Relaxed structures: Pnma Sb2Se3(100) on I-42d AgAlSe2(101)

3 cells of Sb2Se3(100) on 4 of AgAlSe2(101), with [001] along [010]; the film is strained by +3.6% and +2.7% in the plane and −2.4% along its normal. The learned potential PET-MAD placed the film on the substrate, for up to three pairs of terminations. DFT then relaxed up to 6 Å on each side of the interface, with the rest of the substrate held and the rest of the film rigid, and the same atoms of each slab alone.

The interface (32 Ag, 32 Al, 48 Sb and 136 Se atoms), relaxed in r2SCAN+rVV10:
248
Lattice="-11.9522 0 0 0 -12.4091 0 0 0 57.6" pbc="T T F"
Se -8.084 -9.492 6.84
Se -2.108 -9.492 6.84
Se -11.072 -3.287 6.84
Se -5.096 -3.287 6.84
Ag -6.217 -10.971 7.435
Ag -0.241 -10.971 7.435
Ag -9.205 -4.767 7.435
Ag -3.229 -4.767 7.435
Ag -6.31 -8.212 8.213
Ag -0.334 -8.212 8.213
Ag -9.298 -2.007 8.213
Ag -3.322 -2.007 8.213
Se -10.321 -11.982 8.7
Se -4.345 -11.982 8.7
Se -7.333 -5.778 8.7
Se -1.357 -5.778 8.7
Al -8.883 -10.029 8.984
Al -2.907 -10.029 8.984
Al -11.871 -3.825 8.984
Al -5.895 -3.825 8.984
Se -10.216 -8.164 9.763
Se -4.24 -8.164 9.763
Se -7.228 -1.959 9.763
Se -1.252 -1.959 9.763
Al -8.963 -6.222 10.407
Al -2.987 -6.222 10.407
Al -5.976 -0.018 10.407
Al 0.001 -0.018 10.407
Se -7.478 -10.632 10.862
Se -1.502 -10.632 10.862
Se -10.466 -4.427 10.862
Se -4.49 -4.427 10.862
Ag -5.976 -8.634 11.708
Ag 0 -8.634 11.708
Ag -8.964 -2.43 11.708
Ag -2.988 -2.43 11.708
Se -7.688 -6.723 12.363
Se -1.712 -6.723 12.363
Se -10.676 -0.519 12.363
Se -4.7 -0.519 12.363
Ag -8.964 -11.017 13.017
Ag -2.988 -11.017 13.017
Ag -5.976 -4.812 13.017
Ag 0 -4.812 13.017
Se -10.458 -9.001 13.863
Se -4.482 -9.001 13.863
Se -7.47 -2.797 13.863
Se -1.494 -2.797 13.863
Al -8.964 -7.195 14.326
Al -2.988 -7.195 14.326
Al -5.976 -0.991 14.326
Al 0 -0.991 14.326
Se -7.252 -11.489 14.981
Se -1.276 -11.489 14.981
Se -10.24 -5.284 14.981
Se -4.264 -5.284 14.981
Al -5.976 -9.578 15.636
Al 0 -9.578 15.636
Al -8.964 -3.373 15.636
Al -2.988 -3.373 15.636
Se -7.47 -7.772 16.1
Se -1.494 -7.772 16.1
Se -10.458 -1.567 16.1
Se -4.482 -1.567 16.1
Ag -8.964 -11.961 16.945
Ag -2.988 -11.961 16.945
Ag -5.976 -5.756 16.945
Ag 0 -5.756 16.945
Se -10.676 -10.05 17.6
Se -4.7 -10.05 17.6
Se -7.688 -3.845 17.6
Se -1.712 -3.845 17.6
Ag -8.964 -8.139 18.255
Ag -2.988 -8.139 18.255
Ag -5.976 -1.934 18.255
Ag 0 -1.934 18.255
Se -7.47 -12.328 19.1
Se -1.494 -12.328 19.1
Se -10.458 -6.123 19.1
Se -4.482 -6.123 19.1
Al -5.976 -10.522 19.564
Al 0 -10.522 19.564
Al -8.964 -4.317 19.564
Al -2.988 -4.317 19.564
Se -7.252 -8.611 20.219
Se -1.276 -8.611 20.219
Se -10.24 -2.406 20.219
Se -4.264 -2.406 20.219
Al -5.976 -6.7 20.873
Al 0 -6.7 20.873
Al -8.964 -0.495 20.873
Al -2.988 -0.495 20.873
Se -10.458 -11.098 21.337
Se -4.482 -11.098 21.337
Se -7.47 -4.894 21.337
Se -1.494 -4.894 21.337
Ag -8.957 -9.069 22.241
Ag -2.931 -9.127 22.261
Ag -5.898 -2.942 22.296
Ag -11.79 -2.975 22.352
Se -4.673 -7.192 22.823
Se -10.701 -7.139 22.814
Se -7.717 -1.06 22.809
Se -1.659 -1.004 22.797
Ag -11.799 -11.668 23.516
Ag -5.878 -11.669 23.52
Ag -2.611 -5.651 23.6
Ag -8.93 -5.313 23.555
Se -4.08 -3.435 24.122
Se -7.366 -9.599 24.294
Se -1.333 -9.551 24.314
Se -10.453 -3.389 24.636
Al -5.939 -7.715 24.785
Al -0.04 -7.531 24.797
Al -8.966 -1.484 24.831
Al -2.9 -1.401 24.797
Al -6.164 -3.779 25.049
Al -3.343 -9.94 25.415
Se -7.194 -5.813 25.527
Se -10.299 -12.091 25.587
Se -4.309 -12.049 25.628
Al -9.132 -10.044 25.845
Se -1.356 -5.852 25.876
Se -7.016 -1.946 26.156
Se -10.308 -8.096 26.27
Al -0.243 -3.763 26.291
Se -4.429 -8.241 26.551
Se -1.581 -1.883 26.677
Se -9.16 -5.851 28.235
Se -8.859 -10.171 28.313
Se -9.282 -1.809 28.334
Sb -7.295 -12.206 29.004
Sb -7.19 -8.056 28.985
Se -0.223 -3.929 28.957
Sb -7.61 -3.834 28.993
Se -0.239 -12.056 29.108
Se -0.309 -8.024 29.17
Se -5.429 -10.092 29.973
Se -5.32 -5.956 30.063
Sb -10.887 -5.979 30.227
Se -5.232 -1.837 30.159
Sb -11.019 -1.734 30.296
Sb -11.42 -10.043 30.643
Sb -3.199 -12.363 31
Sb -3.033 -7.89 31.003
Sb -3.192 -3.924 31.09
Se -8.306 -7.99 31.311
Se -8.297 -12.227 31.383
Se -8.33 -3.845 31.494
Se -1.704 -10.045 32.137
Se -1.678 -5.929 32.144
Se -1.743 -1.857 32.113
Sb -6.434 -10.12 32.388
Sb -6.464 -6.04 32.39
Sb -6.507 -1.884 32.432
Se -4.612 -8.075 33.137
Se -4.612 -12.064 33.176
Se -4.653 -3.945 33.23
Se -10.623 -10.04 34.098
Se -10.623 -5.904 34.098
Se -10.623 -1.768 34.098
Sb -0.466 -12.072 34.852
Sb -0.466 -7.936 34.852
Sb -0.466 -3.8 34.852
Se -7.638 -12.101 35.085
Se -7.638 -7.965 35.085
Se -7.638 -3.829 35.085
Se -2.388 -10.041 35.875
Se -2.388 -5.905 35.875
Se -2.388 -1.769 35.875
Sb -8.982 -10.037 36.184
Sb -8.982 -5.9 36.184
Sb -8.982 -1.764 36.184
Sb -4.809 -12.094 36.905
Sb -4.809 -7.957 36.905
Sb -4.809 -3.821 36.905
Se -11.394 -12.09 37.228
Se -11.394 -7.953 37.228
Se -11.394 -3.817 37.228
Se -6.141 -10.027 38.017
Se -6.141 -5.89 38.017
Se -6.141 -1.754 38.017
Sb -1.364 -10.05 38.253
Sb -1.364 -5.913 38.253
Sb -1.364 -1.777 38.253
Se -3.163 -12.089 38.994
Se -3.163 -7.953 38.994
Se -3.163 -3.817 38.994
Se -9.143 -10.017 39.95
Se -9.143 -5.88 39.95
Se -9.143 -1.744 39.95
Sb -7.346 -12.118 40.702
Sb -7.346 -7.981 40.702
Sb -7.346 -3.845 40.702
Se -0.173 -12.101 40.938
Se -0.173 -7.964 40.938
Se -0.173 -3.828 40.938
Se -5.432 -10.027 41.724
Se -5.432 -5.89 41.724
Se -5.432 -1.754 41.724
Sb -10.78 -10.022 42.038
Sb -10.78 -5.886 42.038
Sb -10.78 -1.749 42.038
Sb -3.001 -12.105 42.766
Sb -3.001 -7.968 42.766
Sb -3.001 -3.832 42.766
Se -8.377 -12.114 43.077
Se -8.377 -7.978 43.077
Se -8.377 -3.841 43.077
Se -1.667 -10.04 43.871
Se -1.667 -5.903 43.871
Se -1.667 -1.767 43.871
Sb -6.453 -10.022 44.101
Sb -6.453 -5.885 44.101
Sb -6.453 -1.749 44.101
Se -4.654 -12.111 44.847
Se -4.654 -7.974 44.847
Se -4.654 -3.838 44.847
Se -10.623 -10.04 45.801
Se -10.623 -5.904 45.801
Se -10.623 -1.768 45.801
Sb -0.478 -12.105 46.59
Sb -0.478 -7.969 46.59
Sb -0.478 -3.832 46.59
Se -7.647 -12.108 46.851
Se -7.647 -7.972 46.851
Se -7.647 -3.835 46.851
Se -2.377 -10.039 47.553
Se -2.377 -5.903 47.553
Se -2.377 -1.766 47.553
Sb -9.056 -10.038 47.917
Sb -9.056 -5.902 47.917
Sb -9.056 -1.766 47.917
Sb -5.028 -12.107 48.746
Sb -5.028 -7.971 48.746
Sb -5.028 -3.834 48.746
Se -11.349 -12.108 48.929
Se -11.349 -7.971 48.929
Se -11.349 -3.835 48.929
Sb -1.474 -10.025 49.944
Sb -1.474 -5.889 49.944
Sb -1.474 -1.752 49.944
Se -6.229 -10.039 49.951
Se -6.229 -5.902 49.951
Se -6.229 -1.766 49.951
Se -3.179 -12.102 50.736
Se -3.179 -7.965 50.736
Se -3.179 -3.829 50.736

The strained slab of Pnma Sb2Se3(100) alone (48 Sb and 72 Se atoms), relaxed in r2SCAN+rVV10:
120
Lattice="-11.9522 0 0 0 -12.4091 0 0 0 35.84" pbc="T T F"
Se -9.133 -10.055 6.7
Se -9.133 -5.921 6.7
Se -9.132 -1.784 6.7
Sb -7.423 -12.121 7.478
Se -0.187 -12.128 7.484
Sb -7.426 -7.987 7.475
Se -0.19 -7.992 7.486
Se -0.189 -3.854 7.485
Sb -7.424 -3.847 7.477
Se -5.374 -10.064 8.487
Se -5.371 -5.927 8.488
Se -5.377 -1.79 8.485
Sb -10.963 -10.06 8.705
Sb -10.961 -5.923 8.703
Sb -10.961 -1.787 8.705
Sb -3.05 -12.123 9.476
Sb -3.052 -7.985 9.477
Sb -3.053 -3.851 9.477
Se -8.323 -12.127 9.873
Se -8.322 -7.99 9.872
Se -8.322 -3.857 9.873
Se -1.641 -10.059 10.521
Se -1.643 -5.921 10.523
Se -1.64 -1.785 10.521
Sb -6.418 -10.081 10.842
Sb -6.418 -5.945 10.842
Sb -6.419 -1.808 10.842
Se -4.588 -12.131 11.604
Se -4.587 -7.995 11.607
Se -4.588 -3.856 11.607
Se -10.619 -10.042 12.525
Se -10.619 -5.905 12.525
Se -10.619 -1.769 12.525
Sb -0.462 -12.074 13.28
Sb -0.462 -7.937 13.28
Sb -0.462 -3.801 13.28
Se -7.634 -12.102 13.512
Se -7.634 -7.966 13.512
Se -7.634 -3.83 13.512
Se -2.384 -10.043 14.302
Se -2.384 -5.906 14.302
Se -2.384 -1.77 14.302
Sb -8.977 -10.038 14.611
Sb -8.977 -5.902 14.611
Sb -8.977 -1.765 14.611
Sb -4.804 -12.095 15.333
Sb -4.804 -7.958 15.333
Sb -4.804 -3.822 15.333
Se -11.389 -12.091 15.655
Se -11.389 -7.954 15.655
Se -11.389 -3.818 15.655
Se -6.137 -10.028 16.445
Se -6.137 -5.891 16.445
Se -6.137 -1.755 16.445
Sb -1.36 -10.051 16.68
Sb -1.36 -5.915 16.68
Sb -1.36 -1.778 16.68
Se -3.158 -12.091 17.421
Se -3.158 -7.954 17.421
Se -3.158 -3.818 17.421
Se -9.138 -10.018 18.377
Se -9.138 -5.882 18.377
Se -9.138 -1.745 18.377
Sb -7.342 -12.119 19.129
Sb -7.342 -7.983 19.129
Sb -7.342 -3.846 19.129
Se -0.169 -12.102 19.365
Se -0.169 -7.966 19.365
Se -0.169 -3.829 19.365
Se -5.427 -10.028 20.151
Se -5.427 -5.891 20.151
Se -5.427 -1.755 20.151
Sb -10.776 -10.023 20.466
Sb -10.776 -5.887 20.466
Sb -10.776 -1.75 20.466
Sb -2.996 -12.106 21.193
Sb -2.996 -7.969 21.193
Sb -2.996 -3.833 21.193
Se -8.373 -12.115 21.504
Se -8.373 -7.979 21.504
Se -8.373 -3.843 21.504
Se -1.662 -10.041 22.299
Se -1.662 -5.904 22.299
Se -1.662 -1.768 22.299
Sb -6.449 -10.023 22.529
Sb -6.449 -5.887 22.529
Sb -6.449 -1.75 22.529
Se -4.649 -12.112 23.275
Se -4.649 -7.976 23.275
Se -4.649 -3.839 23.275
Se -10.619 -10.042 24.229
Se -10.619 -5.905 24.229
Se -10.619 -1.769 24.229
Sb -0.474 -12.106 25.017
Sb -0.474 -7.97 25.017
Sb -0.474 -3.833 25.017
Se -7.643 -12.109 25.278
Se -7.643 -7.973 25.278
Se -7.643 -3.837 25.278
Se -2.373 -10.04 25.98
Se -2.373 -5.904 25.98
Se -2.373 -1.768 25.98
Sb -9.052 -10.039 26.345
Sb -9.052 -5.903 26.345
Sb -9.052 -1.767 26.345
Sb -5.023 -12.108 27.173
Sb -5.023 -7.972 27.173
Sb -5.023 -3.835 27.173
Se -11.345 -12.109 27.356
Se -11.345 -7.972 27.356
Se -11.345 -3.836 27.356
Se -6.224 -10.04 28.378
Sb -1.469 -10.026 28.372
Se -6.224 -5.904 28.378
Sb -1.469 -5.89 28.372
Se -6.224 -1.767 28.378
Sb -1.469 -1.754 28.372
Se -3.174 -12.103 29.163
Se -3.174 -7.967 29.163
Se -3.174 -3.83 29.163

The interface (32 Ag, 32 Al, 48 Sb and 136 Se atoms), relaxed in r2SCAN+rVV10:
248
Lattice="-11.9522 0 0 0 -12.4091 0 0 0 57.6" pbc="T T F"
Se -10.371 -11.88 6.767
Se -4.395 -11.88 6.767
Se -7.383 -5.676 6.767
Se -1.407 -5.676 6.767
Se -10.295 -8.042 7.591
Se -4.319 -8.042 7.591
Se -7.307 -1.838 7.591
Se -1.331 -1.838 7.591
Al -9.337 -10.155 7.876
Al -3.361 -10.155 7.876
Al -6.349 -3.951 7.876
Al -0.373 -3.951 7.876
Al -8.936 -6.265 8.428
Al -2.96 -6.265 8.428
Al -11.924 -0.061 8.428
Al -5.948 -0.061 8.428
Se -7.326 -10.524 9.015
Se -1.349 -10.524 9.015
Se -10.314 -4.319 9.015
Se -4.338 -4.319 9.015
Ag -11.779 -8.43 9.72
Ag -5.803 -8.43 9.72
Ag -8.791 -2.226 9.72
Ag -2.815 -2.226 9.72
Se -7.697 -6.718 10.447
Se -1.721 -6.718 10.447
Se -10.685 -0.514 10.447
Se -4.709 -0.514 10.447
Ag -8.952 -11.005 11.034
Ag -2.976 -11.005 11.034
Ag -11.941 -4.8 11.034
Ag -5.964 -4.8 11.034
Se -10.458 -9.001 11.937
Se -4.482 -9.001 11.937
Se -7.47 -2.797 11.937
Se -1.494 -2.797 11.937
Al -8.964 -7.195 12.401
Al -2.988 -7.195 12.401
Al -5.976 -0.991 12.401
Al 0 -0.991 12.401
Se -7.252 -11.489 13.056
Se -1.276 -11.489 13.056
Se -10.24 -5.284 13.056
Se -4.264 -5.284 13.056
Al -5.976 -9.578 13.71
Al 0 -9.578 13.71
Al -8.964 -3.373 13.71
Al -2.988 -3.373 13.71
Se -7.47 -7.772 14.174
Se -1.494 -7.772 14.174
Se -10.458 -1.567 14.174
Se -4.482 -1.567 14.174
Ag -8.964 -11.961 15.02
Ag -2.988 -11.961 15.02
Ag -5.976 -5.756 15.02
Ag 0 -5.756 15.02
Se -10.676 -10.05 15.674
Se -4.7 -10.05 15.674
Se -7.688 -3.845 15.674
Se -1.712 -3.845 15.674
Ag -8.964 -8.139 16.329
Ag -2.988 -8.139 16.329
Ag -5.976 -1.934 16.329
Ag 0 -1.934 16.329
Se -7.47 -12.328 17.175
Se -1.494 -12.328 17.175
Se -10.458 -6.123 17.175
Se -4.482 -6.123 17.175
Al -5.976 -10.522 17.638
Al 0 -10.522 17.638
Al -8.964 -4.317 17.638
Al -2.988 -4.317 17.638
Se -7.252 -8.611 18.293
Se -1.276 -8.611 18.293
Se -10.24 -2.406 18.293
Se -4.264 -2.406 18.293
Al -5.976 -6.7 18.948
Al 0 -6.7 18.948
Al -8.964 -0.495 18.948
Al -2.988 -0.495 18.948
Se -10.458 -11.098 19.411
Se -4.482 -11.098 19.411
Se -7.47 -4.894 19.411
Se -1.494 -4.894 19.411
Ag -8.964 -9.083 20.257
Ag -2.988 -9.083 20.257
Ag -5.976 -2.878 20.257
Ag 0 -2.878 20.257
Se -10.676 -7.172 20.912
Se -4.7 -7.172 20.912
Se -7.688 -0.967 20.912
Se -1.712 -0.967 20.912
Ag -0.076 -11.413 21.532
Ag -9.098 -5.167 21.465
Ag -5.886 -11.556 21.613
Ag -2.863 -5.37 21.672
Se -4.413 -3.293 22.319
Se -7.426 -9.534 22.371
Se -1.521 -9.395 22.445
Se -10.514 -3.203 22.466
Al -5.99 -7.706 22.859
Al -11.912 -7.641 22.897
Al -2.952 -1.498 22.889
Al -8.972 -1.442 22.877
Se -7.314 -5.756 23.31
Se -10.219 -11.881 23.406
Se -4.211 -11.985 23.601
Se -1.138 -5.705 23.665
Al -6.027 -3.836 24.001
Al -8.858 -10.064 24.221
Al -2.957 -10.033 24.269
Al -11.759 -3.812 24.432
Se -10.216 -8.072 24.544
Se -7.414 -1.965 24.599
Se -4.507 -8.226 24.691
Se -1.426 -1.999 24.697
Ag -3.355 -5.782 24.928
Ag -0.255 -12.025 24.991
Ag -9.178 -5.642 25.097
Ag -6.273 -11.954 25.163
Ag -11.932 -9.248 25.855
Ag -3.364 -2.941 25.998
Se -5.309 -4.569 26.078
Se -8.172 -10.707 26.346
Se -1.95 -10.614 26.336
Ag -6.073 -9.226 26.5
Se -10.779 -4.234 26.525
Ag -8.244 -3.463 26.633
Se -4.456 -10.553 28.425
Se -4.308 -6.527 28.395
Se -4.288 -2.174 28.471
Se -7.345 -8.455 29.074
Se -7.486 -4.278 29.141
Sb -2.564 -4.272 29.105
Se -7.412 -0.237 29.137
Sb -2.709 -8.53 29.152
Sb -2.625 -0.242 29.155
Se -0.574 -6.416 30.14
Se -0.667 -2.286 30.099
Se -0.488 -10.547 30.235
Sb -6.183 -6.41 30.33
Sb -6.254 -10.559 30.399
Sb -6.52 -2.248 30.583
Sb -10.339 -8.453 31.134
Sb -10.26 -4.412 31.064
Sb -10.331 -0.078 31.092
Se -3.519 -4.367 31.488
Se -3.531 -8.531 31.606
Se -3.517 -0.136 31.579
Se -8.824 -6.379 32.137
Se -8.848 -2.295 32.148
Se -8.889 -10.528 32.173
Sb -1.684 -10.604 32.539
Sb -1.649 -6.436 32.5
Sb -1.669 -2.338 32.504
Se -11.758 -4.319 33.231
Se -11.756 -8.413 33.305
Se -11.761 -0.303 33.265
Se -5.859 -10.51 34.167
Se -5.859 -6.373 34.167
Se -5.859 -2.237 34.167
Sb -7.654 -8.405 34.921
Sb -7.654 -4.269 34.921
Sb -7.654 -0.133 34.921
Se -2.874 -8.434 35.154
Se -2.874 -4.298 35.154
Se -2.874 -0.162 35.154
Se -9.576 -10.511 35.944
Se -9.576 -6.374 35.944
Se -9.576 -2.238 35.944
Sb -4.217 -10.506 36.253
Sb -4.217 -6.37 36.253
Sb -4.217 -2.233 36.253
Sb -0.044 -8.427 36.974
Sb -0.044 -4.29 36.974
Sb -0.044 -0.154 36.974
Se -6.629 -8.422 37.297
Se -6.629 -4.286 37.297
Se -6.629 -0.15 37.297
Se -1.377 -10.496 38.086
Se -1.377 -6.359 38.086
Se -1.377 -2.223 38.086
Sb -8.552 -10.519 38.322
Sb -8.552 -6.383 38.322
Sb -8.552 -2.247 38.322
Se -10.351 -8.422 39.063
Se -10.351 -4.286 39.063
Se -10.351 -0.15 39.063
Se -4.378 -10.486 40.019
Se -4.378 -6.35 40.019
Se -4.378 -2.213 40.019
Sb -2.582 -8.451 40.771
Sb -2.582 -4.314 40.771
Sb -2.582 -0.178 40.771
Se -7.361 -8.434 41.007
Se -7.361 -4.297 41.007
Se -7.361 -0.161 41.007
Se -0.667 -10.496 41.793
Se -0.667 -6.359 41.793
Se -0.667 -2.223 41.793
Sb -6.016 -10.491 42.107
Sb -6.016 -6.355 42.107
Sb -6.016 -2.219 42.107
Sb -10.188 -8.438 42.835
Sb -10.188 -4.301 42.835
Sb -10.188 -0.165 42.835
Se -3.612 -8.447 43.146
Se -3.612 -4.311 43.146
Se -3.612 -0.174 43.146
Se -8.855 -10.509 43.94
Se -8.855 -6.372 43.94
Se -8.855 -2.236 43.94
Sb -1.689 -10.491 44.171
Sb -1.689 -6.355 44.171
Sb -1.689 -2.218 44.171
Se -11.841 -8.444 44.917
Se -11.841 -4.307 44.917
Se -11.841 -0.171 44.917
Se -5.859 -10.51 45.87
Se -5.859 -6.373 45.87
Se -5.859 -2.237 45.87
Sb -7.666 -8.438 46.659
Sb -7.666 -4.301 46.659
Sb -7.666 -0.165 46.659
Se -2.883 -8.441 46.92
Se -2.883 -4.305 46.92
Se -2.883 -0.168 46.92
Se -9.565 -10.508 47.622
Se -9.565 -6.372 47.622
Se -9.565 -2.236 47.622
Sb -4.292 -10.508 47.986
Sb -4.292 -6.371 47.986
Sb -4.292 -2.235 47.986
Sb -0.263 -8.44 48.815
Sb -0.263 -4.303 48.815
Sb -0.263 -0.167 48.815
Se -6.585 -8.44 48.998
Se -6.585 -4.304 48.998
Se -6.585 -0.168 48.998
Sb -8.661 -10.495 50.013
Se -1.464 -10.508 50.02
Sb -8.661 -6.358 50.013
Se -1.464 -6.372 50.02
Sb -8.661 -2.222 50.013
Se -1.464 -2.235 50.02
Se -10.366 -8.435 50.805
Se -10.366 -4.298 50.805
Se -10.366 -0.162 50.805
